Relaxed structures: Pca21 ZrO2(110) on R-3c NdAlO3(11-20)

1 cell of ZrO2(110) on 1 of NdAlO3(11-20), with [001] along [1-10-1]; the film is strained by +4.0% and +2.3% in the plane and −1.7% along its normal. The learned potential PET-MAD placed the film on the substrate, for up to three pairs of terminations. DFT then relaxed up to 6 Å on each side of the interface, with the rest of the substrate held and the rest of the film rigid, and the same atoms of each slab alone.

The interface (14 Al, 14 Nd, 82 O and 20 Zr atoms), relaxed in r2SCAN+rVV10:
130
Lattice="5.2762 0 0 -0.0807 7.4897 0 0 0 50.4" pbc="T T F"
O 3.617 0.033 7.071
O 1.613 3.714 7.068
O -0.058 5.619 7.936
Nd 2.576 5.621 7.991
Nd 2.616 1.874 8.061
O 5.255 1.87 8.137
Al 0.166 3.769 8.179
Al 4.988 7.466 8.18
O 3.823 3.815 9.213
O 1.327 7.42 9.22
O 1.147 3.821 9.688
O 4.005 7.41 9.687
O 2.62 1.873 10.642
Al 2.63 0.01 10.801
Nd -0.02 1.873 10.778
Al 2.605 3.734 10.8
Nd -0.06 5.619 10.815
O 2.576 5.616 10.947
O 1.2 0.128 12.022
O 4.035 3.617 12.02
O 3.832 0.13 12.296
O 1.403 3.613 12.297
O -0.06 5.617 13.244
Al 0 0 13.495
Nd 2.618 1.872 13.495
Al -0.04 3.745 13.495
Nd 2.578 5.617 13.495
O -0.02 1.872 13.745
O 3.791 3.921 14.698
O 1.365 7.313 14.698
O 1.152 3.921 14.949
O 4.003 7.313 14.949
O 2.618 1.872 15.902
Al 2.638 0 16.153
Nd -0.02 1.872 16.153
Al 2.598 3.745 16.153
Nd -0.06 5.617 16.153
O 2.578 5.617 16.404
O 1.193 0.177 17.357
O 4.043 3.568 17.357
O 3.831 0.177 17.607
O 1.405 3.568 17.607
O -0.06 5.617 18.56
Al 0 0 18.811
Nd 2.618 1.872 18.811
Al -0.04 3.745 18.811
Nd 2.578 5.617 18.811
O -0.02 1.872 19.062
O 1.432 7.364 19.945
O 3.781 3.902 20.009
O 1.14 3.871 20.271
O 4.049 7.325 20.32
O 2.685 1.873 21.329
Nd 5.23 1.937 21.481
Al 2.587 3.764 21.461
Nd -0.06 5.591 21.511
Al 2.555 7.471 21.461
O 2.514 5.613 21.645
O 1.12 0.128 22.519
O 4.026 3.724 22.677
O 1.37 3.621 22.926
O 3.652 7.478 23.069
Al 0.106 0.021 23.985
O -0.022 5.659 24.02
Nd 2.615 1.976 24.116
Nd 2.585 5.554 24.09
O 5.084 1.798 24.153
Al 5.162 3.705 24.254
O 1.593 0.054 25.178
O 3.637 3.778 25.286
O 1.13 3.595 25.546
O 3.377 5.956 26.713
Zr 2.34 3.966 27.008
Zr 1.98 7.46 27.147
O 3.056 1.867 27.261
O 1.006 5.598 27.446
O 0.252 0.455 27.998
Zr 4.609 5.892 28.463
Zr 4.59 2.088 28.749
O 0.978 3.314 28.72
O 3.616 4.076 28.79
O 2.97 7.172 29.027
O 3.294 1.914 30.343
O 0.211 6.167 30.321
O 0.643 1.555 30.571
Zr 1.948 3.547 30.577
Zr 1.905 7.379 30.751
O 2.747 5.36 31.136
O 0.091 3.825 31.693
Zr 4.605 1.797 32.147
Zr 4.586 5.644 32.265
O 3.326 0.075 32.37
O 2.757 2.942 32.515
O 0.602 7.365 32.544
O 0.126 2.326 33.939
O 3.257 5.381 33.916
O 0.63 5.19 34.098
Zr 1.937 7.106 34.19
Zr 1.952 3.478 34.31
O 2.753 1.45 34.762
O 0.052 7.42 35.282
Zr 4.567 5.391 35.736
Zr 4.628 1.749 35.855
O 3.287 3.67 35.96
O 0.644 3.469 36.133
O 2.718 6.536 36.105
O 3.299 1.486 37.505
O 0.087 5.92 37.528
O 0.671 1.295 37.687
Zr 1.979 3.211 37.78
Zr 1.913 7.073 37.899
O 2.715 5.045 38.351
O 0.096 3.513 38.861
Zr 4.577 1.448 39.261
Zr 4.619 5.352 39.401
O 3.26 7.248 39.525
O 2.755 2.63 39.707
O 0.605 7.063 39.743
O 0.194 1.941 41.052
O 3.291 5.035 41.06
O 0.646 4.909 41.241
Zr 1.95 3.196 41.537
Zr 1.937 6.77 41.55
O 2.796 1.137 41.938
O 0.181 7.124 42.739
Zr 4.655 1.574 42.789
Zr 4.47 5.03 42.773
O 3.357 3.308 43.011
O 0.557 3.156 43.266
O 2.914 6.175 43.253

The strained slab of Pca21 ZrO2(110) alone (40 O and 20 Zr atoms), relaxed in r2SCAN+rVV10:
60
Lattice="5.2762 0 0 -0.0807 7.4897 0 0 0 30.24" pbc="T T F"
O 0.271 2.698 6.887
O 3.112 5.716 6.891
O 0.635 5.559 7.148
O 2.838 1.754 7.404
Zr 1.8 3.863 7.373
Zr 1.914 7.304 7.352
O 0.141 0.25 8.196
Zr 4.584 2.095 8.578
Zr 4.513 5.684 8.62
O 3.26 3.952 8.903
O 0.63 3.825 9.092
O 2.743 6.943 9.089
O 3.281 1.801 10.403
O 0.058 6.246 10.435
O 0.671 1.62 10.64
Zr 1.981 3.51 10.737
Zr 1.86 7.438 10.886
O 2.7 5.361 11.272
O 0.076 3.835 11.792
Zr 4.59 1.806 12.246
Zr 4.571 5.653 12.365
O 3.31 0.085 12.47
O 2.741 2.951 12.615
O 0.587 7.374 12.644
O 0.11 2.335 14.038
O 3.242 5.391 14.016
O 0.614 5.199 14.197
Zr 1.921 7.116 14.29
Zr 1.936 3.488 14.41
O 2.738 1.459 14.861
O 0.037 7.429 15.382
Zr 4.551 5.401 15.836
Zr 4.613 1.758 15.954
O 3.272 3.679 16.059
O 0.629 3.479 16.233
O 2.703 6.545 16.204
O 3.284 1.495 17.605
O 0.072 5.929 17.628
O 0.656 1.304 17.787
Zr 1.963 3.22 17.879
Zr 1.897 7.082 17.999
O 2.699 5.054 18.451
O 0.08 3.523 18.961
Zr 4.562 1.457 19.361
Zr 4.604 5.361 19.501
O 3.244 7.257 19.625
O 2.739 2.639 19.806
O 0.589 7.072 19.843
O 0.178 1.95 21.152
O 3.276 5.044 21.159
O 0.631 4.918 21.341
Zr 1.935 3.205 21.637
Zr 1.922 6.779 21.649
O 2.781 1.146 22.038
O 0.165 7.133 22.839
Zr 4.64 1.583 22.889
Zr 4.454 5.04 22.873
O 3.342 3.317 23.111
O 0.541 3.166 23.366
O 2.898 6.184 23.352

The interface (14 Al, 14 Nd, 82 O and 20 Zr atoms), relaxed in r2SCAN+rVV10:
130
Lattice="5.2762 0 0 -0.0807 7.4897 0 0 0 50.4" pbc="T T F"
O 3.617 0.033 6.876
O 1.613 3.714 6.874
O -0.058 5.619 7.741
Nd 2.576 5.621 7.797
Nd 2.616 1.874 7.866
O 5.255 1.87 7.943
Al 0.166 3.769 7.985
Al 4.988 7.466 7.985
O 3.823 3.815 9.018
O 1.327 7.42 9.025
O 1.147 3.821 9.493
O 4.005 7.41 9.493
O 2.62 1.873 10.447
Al 2.63 0.01 10.606
Nd -0.02 1.873 10.584
Al 2.605 3.734 10.606
Nd -0.06 5.619 10.62
O 2.576 5.616 10.752
O 1.2 0.128 11.827
O 4.035 3.617 11.825
O 3.832 0.13 12.101
O 1.403 3.613 12.102
O -0.06 5.617 13.049
Al 0 0 13.3
Nd 2.618 1.872 13.3
Al -0.04 3.745 13.3
Nd 2.578 5.617 13.3
O -0.02 1.872 13.55
O 3.791 3.921 14.504
O 1.365 7.313 14.504
O 1.152 3.921 14.754
O 4.003 7.313 14.754
O 2.618 1.872 15.707
Al 2.638 0 15.958
Nd -0.02 1.872 15.958
Al 2.598 3.745 15.958
Nd -0.06 5.617 15.958
O 2.578 5.617 16.209
O 1.193 0.177 17.162
O 4.043 3.568 17.162
O 3.831 0.177 17.412
O 1.405 3.568 17.412
O -0.06 5.617 18.366
Al 0 0 18.616
Nd 2.618 1.872 18.616
Al -0.04 3.745 18.616
Nd 2.578 5.617 18.616
O -0.02 1.872 18.867
O 1.437 7.38 19.745
O 3.771 3.905 19.788
O 1.15 3.846 20.087
O 4.056 7.316 20.169
O 2.746 1.845 21.154
Nd -0.021 1.952 21.234
Al 2.628 3.769 21.299
Nd -0.024 5.595 21.279
Al 2.531 7.454 21.309
O 2.468 5.617 21.475
O 1.06 0.141 22.308
O 4.124 3.808 22.376
O 1.494 3.552 22.774
O 3.493 7.356 23.129
Al 0.011 0.027 23.712
O 4.971 1.827 23.74
Al 5.233 3.653 23.822
O 0.111 5.626 23.833
Nd 2.608 1.927 24.169
Nd 2.483 5.504 24.196
O 3.848 3.809 25.052
O 1.082 0.23 25.181
O 1.156 3.49 25.309
Zr 5.146 4.211 26.614
O 3.824 5.962 26.596
Zr 5.223 0.045 26.846
O 3.82 1.568 26.782
O 1.147 5.771 26.976
O 1.176 0.755 28.264
O 3.947 3.869 28.274
O 1.372 3.586 28.423
Zr 2.643 5.577 28.416
Zr 2.861 1.968 28.562
O 3.767 7.372 28.873
O 0.936 5.897 29.658
Zr 0.112 3.883 30.077
Zr 0.265 0.236 30.212
O 4.198 2.101 30.239
O 3.578 5.043 30.41
O 1.571 1.902 30.462
O 0.976 4.363 31.838
O 4.108 7.419 31.815
O 1.48 7.228 31.997
Zr 2.868 1.654 32.09
Zr 2.802 5.516 32.209
O 3.604 3.488 32.661
O 0.984 1.968 33.181
Zr 0.141 7.429 33.635
Zr 0.203 3.786 33.754
O 4.138 5.707 33.859
O 3.649 1.084 34.004
O 1.495 5.507 34.032
O 1.018 0.468 35.427
O 4.15 3.524 35.405
O 1.522 3.332 35.586
Zr 2.829 5.249 35.679
Zr 2.844 1.621 35.798
O 3.565 7.082 36.25
O 0.945 5.562 36.77
Zr 0.183 3.534 37.224
Zr 0.164 7.381 37.343
O 4.18 1.812 37.448
O 1.537 1.612 37.622
O 3.611 4.678 37.593
O 1.018 3.97 39.031
O 4.081 7.159 38.952
O 1.436 6.904 39.144
Zr 2.871 1.383 39.257
Zr 2.705 5.179 39.317
O 3.656 3.132 39.896
O 1.108 1.597 40.578
Zr 0.035 7.063 40.766
O 4.041 5.403 40.936
Zr 0.228 3.462 41.138
O 3.578 0.707 41.15
O 1.411 5.228 41.221
O 0.596 0.074 42.616
Zr 2.29 0.996 42.636
O 1.811 3.043 42.742
Zr 2.905 4.881 42.661
O 4.454 3.644 42.805
O 2.908 6.687 43.478

The strained slab of Pca21 ZrO2(110) alone (40 O and 20 Zr atoms), relaxed in r2SCAN+rVV10:
60
Lattice="5.2762 0 0 -0.0807 7.4897 0 0 0 30.72" pbc="T T F"
O 0.325 2.349 6.604
O 1.803 5.398 7.289
Zr 4.928 0.544 7.433
Zr 0.271 4.151 7.411
O 4.429 5.987 7.352
O 3.222 1.449 7.475
O 0.936 0.842 8.927
O 4.067 3.801 8.86
Zr 2.854 5.566 8.948
O 1.421 3.629 9.145
Zr 2.731 1.982 9.309
O 3.684 7.442 9.501
O 0.988 5.902 10.174
Zr 0.249 0.152 10.815
Zr 0.086 3.865 10.761
O 4.141 2.125 10.941
O 3.654 5.06 11.048
O 1.519 1.86 11.131
O 0.991 4.357 12.483
O 4.122 7.413 12.46
O 1.494 7.222 12.642
Zr 2.883 1.648 12.735
Zr 2.817 5.51 12.854
O 3.618 3.482 13.306
O 0.998 1.962 13.826
Zr 0.155 7.423 14.28
Zr 0.217 3.78 14.399
O 4.152 5.702 14.504
O 3.664 1.078 14.649
O 1.509 5.501 14.678
O 4.164 3.518 16.05
O 1.033 0.462 16.073
O 1.536 3.326 16.231
Zr 2.844 5.243 16.324
Zr 2.858 1.615 16.444
O 3.579 7.076 16.895
O 0.959 5.556 17.416
Zr 0.197 3.528 17.87
Zr 0.178 7.375 17.988
O 4.194 1.806 18.093
O 3.625 4.673 18.238
O 1.551 1.606 18.267
O 4.095 7.153 19.597
O 1.032 3.964 19.676
O 1.45 6.898 19.789
Zr 2.886 1.377 19.902
Zr 2.719 5.173 19.962
O 3.67 3.126 20.541
O 1.123 1.591 21.224
Zr 0.05 7.057 21.411
O 4.055 5.397 21.581
O 3.592 0.701 21.795
Zr 0.242 3.456 21.783
O 1.425 5.222 21.866
O 0.611 0.068 23.261
Zr 2.304 0.99 23.282
Zr 2.919 4.875 23.306
O 1.826 3.037 23.387
O 4.469 3.638 23.451
O 2.922 6.681 24.123
